Relaxed structures: Pm-3m ScPt(110) on Pmc21 AlGaN2(010) [wurtzite (10-10)]

6 cells of ScPt(110) on 6 of AlGaN2(010), with [1-10] along [100]; the film is strained by +3.3% and +1.5% in the plane and −2.3% along its normal. The learned potential PET-MAD placed the film on the substrate, for up to three pairs of terminations. DFT then relaxed up to 6 Å on each side of the interface, with the rest of the substrate held and the rest of the film rigid, and the same atoms of each slab alone.

The interface (48 Al, 48 Ga, 96 N, 30 Pt and 30 Sc atoms), relaxed in r2SCAN+rVV10:
252
Lattice="9.4244 0 0 0 10.1755 0 0 0 44.8" pbc="T T F"
N 0 1.965 6.894
N 3.142 1.965 6.894
N 6.283 1.965 6.894
N 0 7.053 6.894
N 3.142 7.053 6.894
N 6.283 7.053 6.894
Ga 0 0.17 7.108
Ga 3.141 0.17 7.108
Ga 6.282 0.17 7.108
Ga 0 5.258 7.108
Ga 3.141 5.258 7.108
Ga 6.282 5.258 7.108
Al 1.572 2.531 7.657
Al 4.713 2.531 7.657
Al 7.855 2.531 7.657
Al 1.572 7.619 7.657
Al 4.713 7.619 7.657
Al 7.855 7.619 7.657
N 1.571 4.422 7.763
N 4.713 4.422 7.763
N 7.854 4.422 7.763
N 1.571 9.51 7.763
N 4.713 9.51 7.763
N 7.854 9.51 7.763
N 1.57 1.895 9.498
N 4.712 1.895 9.498
N 7.853 1.895 9.498
N 1.57 6.983 9.498
N 4.712 6.983 9.498
N 7.853 6.983 9.498
Al 1.571 0.012 9.582
Al 4.712 0.012 9.582
Al 7.854 0.012 9.582
Al 1.571 5.1 9.582
Al 4.712 5.1 9.582
Al 7.854 5.1 9.582
Ga 0 2.53 10.426
Ga 3.141 2.53 10.426
Ga 6.282 2.53 10.426
N 0 4.499 10.408
N 3.141 4.499 10.408
N 6.282 4.499 10.408
Ga 0 7.618 10.426
Ga 3.141 7.618 10.426
Ga 6.282 7.618 10.426
N 0 9.587 10.408
N 3.141 9.587 10.408
N 6.282 9.587 10.408
Ga 0 0.002 12.265
Ga 3.141 0.002 12.265
Ga 6.283 0.002 12.265
N 0 1.963 12.294
N 3.141 1.963 12.294
N 6.283 1.963 12.294
Ga 0 5.09 12.265
Ga 3.141 5.09 12.265
Ga 6.283 5.09 12.265
N 0 7.051 12.294
N 3.141 7.051 12.294
N 6.283 7.051 12.294
Al 1.571 2.544 13.167
Al 4.712 2.544 13.167
Al 7.854 2.544 13.167
N 1.571 4.433 13.204
N 4.712 4.433 13.204
N 7.854 4.433 13.204
Al 1.571 7.632 13.167
Al 4.712 7.632 13.167
Al 7.854 7.632 13.167
N 1.571 9.52 13.204
N 4.712 9.52 13.204
N 7.854 9.52 13.204
N 1.571 1.889 14.932
N 4.712 1.889 14.932
N 7.854 1.889 14.932
N 1.571 6.976 14.932
N 4.712 6.976 14.932
N 7.854 6.976 14.932
Al 1.571 0 14.969
Al 4.712 0 14.969
Al 7.854 0 14.969
Al 1.571 5.088 14.969
Al 4.712 5.088 14.969
Al 7.854 5.088 14.969
N 0 4.507 15.841
N 3.141 4.507 15.841
N 6.283 4.507 15.841
N 0 9.595 15.841
N 3.141 9.595 15.841
N 6.283 9.595 15.841
Ga 0 2.546 15.87
Ga 3.141 2.546 15.87
Ga 6.283 2.546 15.87
Ga 0 7.634 15.87
Ga 3.141 7.634 15.87
Ga 6.283 7.634 15.87
Ga 0 0.002 17.701
Ga 3.141 0.002 17.701
Ga 6.283 0.002 17.701
N 0 1.963 17.73
N 3.141 1.963 17.73
N 6.283 1.963 17.73
Ga 0 5.09 17.701
Ga 3.141 5.09 17.701
Ga 6.283 5.09 17.701
N 0 7.051 17.73
N 3.141 7.051 17.73
N 6.283 7.051 17.73
Al 1.571 2.544 18.602
Al 4.712 2.544 18.602
Al 7.854 2.544 18.602
N 1.571 4.433 18.639
N 4.712 4.433 18.639
N 7.854 4.433 18.639
Al 1.571 7.632 18.602
Al 4.712 7.632 18.602
Al 7.854 7.632 18.602
N 1.571 9.52 18.639
N 4.712 9.52 18.639
N 7.854 9.52 18.639
Al 1.571 0 20.404
Al 4.712 0 20.404
Al 7.854 0 20.404
N 1.571 1.889 20.367
N 4.712 1.889 20.367
N 7.854 1.889 20.367
Al 1.571 5.088 20.404
Al 4.712 5.088 20.404
Al 7.854 5.088 20.404
N 1.571 6.976 20.367
N 4.712 6.976 20.367
N 7.854 6.976 20.367
Ga 0 2.546 21.305
Ga 3.141 2.546 21.305
Ga 6.283 2.546 21.305
N 0 4.507 21.276
N 3.141 4.507 21.276
N 6.283 4.507 21.276
Ga 0 7.634 21.305
Ga 3.141 7.634 21.305
Ga 6.283 7.634 21.305
N 0 9.595 21.276
N 3.141 9.595 21.276
N 6.283 9.595 21.276
Ga 0.019 0.003 23.148
Ga 6.278 0.003 23.15
Ga 0.024 5.091 23.11
Ga 3.147 5.081 23.145
Ga 6.271 5.091 23.107
N 3.154 7.053 23.14
N 9.416 7.055 23.141
Ga 3.152 0.003 23.171
N 3.154 1.955 23.159
N 6.289 1.953 23.18
N 9.423 1.951 23.165
N 6.296 7.056 23.154
Al 1.578 2.52 24.024
N 7.86 4.404 23.964
Al 1.571 7.663 23.961
Al 4.723 7.662 24.001
Al 7.861 7.659 24.032
Al 4.715 2.522 24.062
Al 7.861 2.522 24.056
N 1.568 4.409 24.056
N 4.729 4.415 24.055
N 1.577 9.54 24.125
N 4.726 9.546 24.135
N 7.862 9.546 24.085
N 1.557 6.938 25.646
Al 7.853 5.074 25.663
N 4.728 6.957 25.717
N 1.581 1.875 25.791
Al 1.536 5.083 25.825
Al 4.786 5.088 25.816
N 7.864 6.956 25.787
Al 7.872 0.006 25.869
N 4.702 1.89 25.863
N 7.874 1.908 25.906
Al 1.573 10.133 25.986
Al 4.753 10.144 25.991
Ga 3.099 7.464 26.615
N 3.167 4.632 26.656
N 6.381 4.58 26.682
N 9.343 4.596 26.682
Ga 0.096 7.515 26.708
Ga 6.241 7.552 26.74
Ga 0.086 2.64 26.768
Ga 6.251 2.622 26.812
Ga 3.088 2.674 26.772
N 3.172 9.463 26.826
N 6.383 9.523 26.813
N 9.368 9.505 26.8
Sc 7.974 5.249 28.375
Sc 8.043 8.889 28.512
Sc 3.379 5.144 28.685
Sc 3.409 8.825 28.842
Pt 1.216 3.172 29.026
Pt 1.244 7.059 28.961
Pt 5.849 0.314 29.085
Pt 5.547 7.007 29.089
Pt 0.911 0.269 29.163
Sc 8.102 1.881 29.218
Pt 5.69 3.305 29.186
Sc 3.469 1.736 29.319
Pt 8.185 3.933 30.898
Sc 1.065 5.285 31.016
Sc 5.802 5.279 31.143
Pt 3.415 6.928 31.131
Pt 8.178 6.953 31.07
Sc 1.045 8.616 31.114
Sc 5.827 8.62 31.135
Pt 8.132 10.113 31.119
Pt 3.411 3.711 31.168
Sc 5.838 1.826 31.308
Sc 1.014 1.851 31.269
Pt 3.484 10.132 31.285
Pt 1.068 0.14 33.39
Pt 5.78 0.14 33.39
Sc 3.424 1.836 33.39
Sc 8.136 1.836 33.39
Pt 1.068 3.532 33.39
Pt 5.78 3.532 33.39
Sc 3.424 5.228 33.39
Sc 8.136 5.228 33.39
Pt 1.068 6.923 33.39
Pt 5.78 6.923 33.39
Sc 3.424 8.619 33.39
Sc 8.136 8.619 33.39
Sc 1.064 1.838 35.63
Sc 5.776 1.838 35.63
Sc 1.064 5.229 35.63
Sc 5.776 5.229 35.63
Sc 1.064 8.621 35.63
Sc 5.776 8.621 35.63
Pt 3.412 0.138 35.657
Pt 8.124 0.138 35.657
Pt 3.412 3.53 35.657
Pt 8.124 3.53 35.657
Pt 3.412 6.922 35.657
Pt 8.124 6.922 35.657
Pt 1.054 0.14 37.663
Pt 5.766 0.14 37.663
Pt 1.054 3.532 37.663
Pt 5.766 3.532 37.663
Pt 1.054 6.924 37.663
Pt 5.766 6.924 37.663
Sc 3.417 1.839 37.896
Sc 8.129 1.839 37.896
Sc 3.417 5.231 37.896
Sc 8.129 5.231 37.896
Sc 3.417 8.622 37.896
Sc 8.129 8.622 37.896

The strained slab of Pm-3m ScPt(110) alone (30 Pt and 30 Sc atoms), relaxed in r2SCAN+rVV10:
60
Lattice="9.4244 0 0 0 10.1755 0 0 0 22.4" pbc="T T F"
Sc 3.5 1.837 6.726
Sc 8.213 1.837 6.726
Sc 3.5 5.229 6.726
Sc 8.213 5.229 6.726
Sc 3.5 8.621 6.726
Sc 8.213 8.621 6.726
Pt 1.142 0.14 6.943
Pt 5.854 0.14 6.943
Pt 1.142 3.532 6.943
Pt 5.854 3.532 6.943
Pt 1.142 6.924 6.943
Pt 5.854 6.924 6.943
Pt 3.5 0.14 8.957
Pt 8.212 0.14 8.957
Sc 1.144 1.836 8.99
Sc 5.856 1.836 8.99
Pt 3.5 3.532 8.957
Pt 8.212 3.532 8.957
Sc 1.144 5.228 8.99
Sc 5.856 5.228 8.99
Pt 3.5 6.924 8.957
Pt 8.212 6.924 8.957
Sc 1.144 8.62 8.99
Sc 5.856 8.62 8.99
Pt 1.143 0.14 11.2
Pt 5.856 0.14 11.2
Sc 3.499 1.836 11.2
Sc 8.212 1.836 11.2
Pt 1.143 3.532 11.2
Pt 5.856 3.532 11.2
Sc 3.499 5.228 11.2
Sc 8.212 5.228 11.2
Pt 1.143 6.924 11.2
Pt 5.856 6.924 11.2
Sc 3.499 8.62 11.2
Sc 8.212 8.62 11.2
Sc 1.139 1.838 13.441
Sc 5.852 1.838 13.441
Sc 1.139 5.23 13.441
Sc 5.852 5.23 13.441
Sc 1.139 8.622 13.441
Sc 5.852 8.622 13.441
Pt 3.488 0.139 13.467
Pt 8.2 0.139 13.467
Pt 3.488 3.531 13.467
Pt 8.2 3.531 13.467
Pt 3.488 6.922 13.467
Pt 8.2 6.922 13.467
Pt 1.13 0.141 15.473
Pt 5.842 0.141 15.473
Pt 1.13 3.533 15.473
Pt 5.842 3.533 15.473
Pt 1.13 6.925 15.473
Pt 5.842 6.925 15.473
Sc 3.492 1.839 15.706
Sc 8.204 1.839 15.706
Sc 3.492 5.231 15.706
Sc 8.204 5.231 15.706
Sc 3.492 8.623 15.706
Sc 8.204 8.623 15.706
